Relaxed surfaces of SrLaFeO4 (I4mm)

Miller indices refer to the conventional cell with roughly a = 3.9 Å, c = 12.6 Å. A slab's termination, or an adsorbate's site, needn't be the most stable one. Unless it was free, the lattice is the bulk crystal's, which may come from another functional.

A (110) slab with OH added as an adsorbate (4 Fe, 1 H, 4 La, 17 O and 4 Sr atoms, net moment 1 μB), relaxed in r2SCAN with the first 20 atoms held:
30
Lattice="5.4519 0 0 -2.7259 6.362 0 0 0 26.5456" pbc="T T F"
O 1.028 2.006 6.848
Fe 2.546 1.769 7.916
Sr 2.728 6.334 7.933
O 0.046 6.107 7.975
La -0.005 3.671 8.069
O 2.874 3.889 8.156
O 4.201 1.823 9.125
O 1.449 1.869 9.44
Fe 0 1.685 10.66
La 2.726 3.599 10.66
O 0 3.954 10.66
O 2.726 6.009 10.66
Sr 0 6.353 10.66
O 1.363 1.886 12.023
O 4.089 1.886 12.023
Fe 2.726 1.685 13.386
La 0 3.599 13.386
O 2.726 3.954 13.386
O 0 6.009 13.386
Sr 2.726 6.353 13.386
O 4.142 1.818 14.71
O 1.376 1.863 14.846
O -0.175 4.003 15.762
La 2.845 3.67 15.992
O 2.728 6.004 15.975
Sr 2.738 0.022 16.129
Fe -0.04 1.744 16.129
O 4.171 1.874 17.282
O 1.385 1.988 17.406
H 0.956 2.061 18.263

A (110) slab (4 Fe, 4 La, 16 O and 4 Sr atoms), relaxed in r2SCAN with the first 20 atoms held:
28
Lattice="5.4519 0 0 -2.7259 6.362 0 0 0 26.5456" pbc="T T F"
O 1.028 2.006 6.848
Fe 2.546 1.769 7.916
Sr 2.728 6.334 7.933
O 0.046 6.107 7.975
La -0.005 3.671 8.069
O 2.874 3.889 8.156
O 4.201 1.823 9.125
O 1.449 1.869 9.44
Fe 0 1.685 10.66
La 2.726 3.599 10.66
O 0 3.954 10.66
O 2.726 6.009 10.66
Sr 0 6.353 10.66
O 1.363 1.886 12.023
O 4.089 1.886 12.023
Fe 2.726 1.685 13.386
La 0 3.599 13.386
O 2.726 3.954 13.386
O 0 6.009 13.386
Sr 2.726 6.353 13.386
O 4.174 1.87 14.606
O 1.474 1.824 14.921
O 0.148 3.89 15.889
La 2.719 3.672 15.976
Fe -0.181 1.77 16.129
O 2.77 6.108 16.07
Sr 0.002 6.335 16.113
O 3.753 2.006 17.197
